Relaxed structures from a DFT study of a vacancy of Zr next to interstitial H in HfZrO4 (Pc)

They can include metastable forms and reference structures, such as a clean host or a free molecule. Learned potentials proposed many of the starting structures, and made any amorphous part.

A periodic cell (HHf24O96Zr23, charge -3), relaxed in r2SCAN:
144
Lattice="-5.2808 -10.1022 5.078 -5.2348 5.0511 -10.1561 5.2962 -5.0511 -10.1561" pbc="T T T"
Zr -0.117 -1.19 -17.76
O -1.328 -4.895 -16.55
O -1.366 0.191 -16.491
O -3.287 -2.876 -15.905
O -0.666 -2.196 -15.926
Hf -2.363 -6.218 -15.175
Hf 0.207 -3.937 -15.178
Hf -2.394 -1.195 -15.218
O -1.344 -4.687 -14.081
O -3.867 -5.299 -13.964
O -3.795 -0.185 -13.979
O -1.158 0.205 -13.968
O -1.979 -7.304 -13.519
O -4.604 -7.974 -13.386
O -4.535 -2.902 -13.411
O 0.712 -2.864 -13.41
O -1.935 -2.102 -13.347
Zr -2.737 -8.88 -12.696
Zr -5.389 -6.235 -12.7
Zr -2.698 -3.93 -12.707
Zr 2.487 -3.92 -12.686
Zr -0.123 -1.192 -12.674
Zr -2.743 1.174 -12.704
O -4.022 -10.296 -11.404
O -1.363 -9.901 -11.408
O -4.016 -5.23 -11.43
O 1.399 -5.209 -11.385
O 3.965 -4.836 -11.428
O -4.005 -0.18 -11.433
O -1.378 0.21 -11.405
O -1.424 -4.765 -11.334
O -3.319 -7.896 -10.867
O 1.913 -2.809 -10.884
O -5.956 -2.192 -10.872
O -3.316 2.192 -10.874
O -5.95 -7.234 -10.842
O -3.345 -2.831 -10.839
O -0.672 -2.17 -10.834
O -0.687 -7.23 -10.475
Hf -5.047 -8.928 -10.163
Hf -2.365 -6.204 -10.172
Hf 2.814 -6.195 -10.199
Hf 0.203 -3.972 -10.239
Hf -5.041 -3.877 -10.166
Hf -2.415 -1.188 -10.163
Hf -5.058 1.18 -10.175
Hf -2.434 -11.282 -10.15
Hf 0.212 -8.908 -10.12
O -3.81 -10.285 -8.886
O -1.189 -9.904 -8.867
O 1.422 -5.277 -8.88
O -3.814 -5.239 -8.895
O -6.436 -4.864 -8.896
O 4.056 -4.867 -8.902
O -3.817 -0.183 -8.915
O -6.448 0.191 -8.925
O -1.178 0.188 -8.881
O -1.184 -4.835 -8.848
O -7.181 -2.172 -8.369
O -4.562 2.173 -8.363
O -1.914 -12.276 -8.343
O -4.568 -7.942 -8.327
O -7.191 -7.21 -8.33
O 3.332 -7.215 -8.313
O -4.553 -2.898 -8.328
O 0.708 -2.902 -8.343
O -1.94 -2.15 -8.312
O 0.7 -7.997 -8.226
O -1.999 -7.152 -8.174
Zr -0.139 -11.287 -7.603
Zr -2.772 -8.912 -7.596
Zr 2.51 -8.931 -7.602
Zr -0.153 -6.257 -7.626
Zr -5.39 -6.227 -7.631
Zr -2.764 -3.878 -7.615
Zr 2.475 -3.886 -7.629
Zr -8.031 -3.846 -7.61
Zr -5.398 -1.172 -7.644
Zr -0.132 -1.212 -7.625
Zr -2.78 1.184 -7.61
O -4.021 -0.208 -6.376
O -4.034 -10.259 -6.329
O 1.244 -10.286 -6.331
O -1.397 -9.912 -6.323
O -9.259 -5.257 -6.339
O 1.237 -5.251 -6.339
O -4.028 -5.241 -6.334
O -6.649 -4.857 -6.34
O -1.389 -4.855 -6.315
O -1.389 0.2 -6.335
O -0.708 -12.279 -5.759
O -5.963 -7.235 -5.793
O -3.335 -2.868 -5.766
O 1.937 -2.868 -5.786
O -8.631 -2.85 -5.824
O -5.968 -2.21 -5.831
O -0.686 -2.194 -5.79
O -3.343 2.216 -5.831
O -3.336 -7.915 -5.735
O -0.689 -7.229 -5.73
Hf 0.202 -13.98 -5.08
Hf -2.461 -11.282 -5.074
Hf -5.089 -8.92 -5.067
Hf 0.2 -8.942 -5.071
Hf -7.704 -6.223 -5.077
Hf -2.437 -6.219 -5.069
Hf -5.095 -3.868 -5.091
Hf 0.191 -3.889 -5.087
Hf -2.449 -1.158 -5.081
O -3.711 -0.057 -3.926
O -3.842 -10.29 -3.807
O -1.221 -9.894 -3.802
O -9.095 -5.24 -3.819
O -3.813 -5.2 -3.81
O -6.445 -4.903 -3.828
O -1.179 -4.863 -3.803
O -1.137 0.158 -3.817
O -7.198 -7.23 -3.267
O 0.704 -2.886 -3.269
O -1.964 -12.26 -3.245
O -4.572 -7.926 -3.246
O -1.949 -7.202 -3.234
O -4.597 -2.943 -3.217
O -1.946 -2.159 -3.249
H -4.974 -2.109 -2.907
Zr -2.785 -8.923 -2.539
Zr -0.129 -6.256 -2.545
Zr -5.41 -6.216 -2.528
Zr -2.761 -3.856 -2.503
Zr -0.126 -1.178 -2.54
O -4.04 -10.3 -1.26
O -1.413 -9.915 -1.257
O -4.015 -5.265 -1.265
O -1.387 -4.867 -1.269
O -3.346 -7.925 -0.704
O -5.978 -7.237 -0.708
O -3.314 -2.908 -0.653
O -0.723 -2.192 -0.73
Hf -2.454 -11.278 -0.002
Hf -5.092 -8.931 -0.004
Hf -2.462 -6.22 -0.017
O -3.819 -10.281 1.264
O -3.837 -5.266 1.276
O -4.586 -7.936 1.812
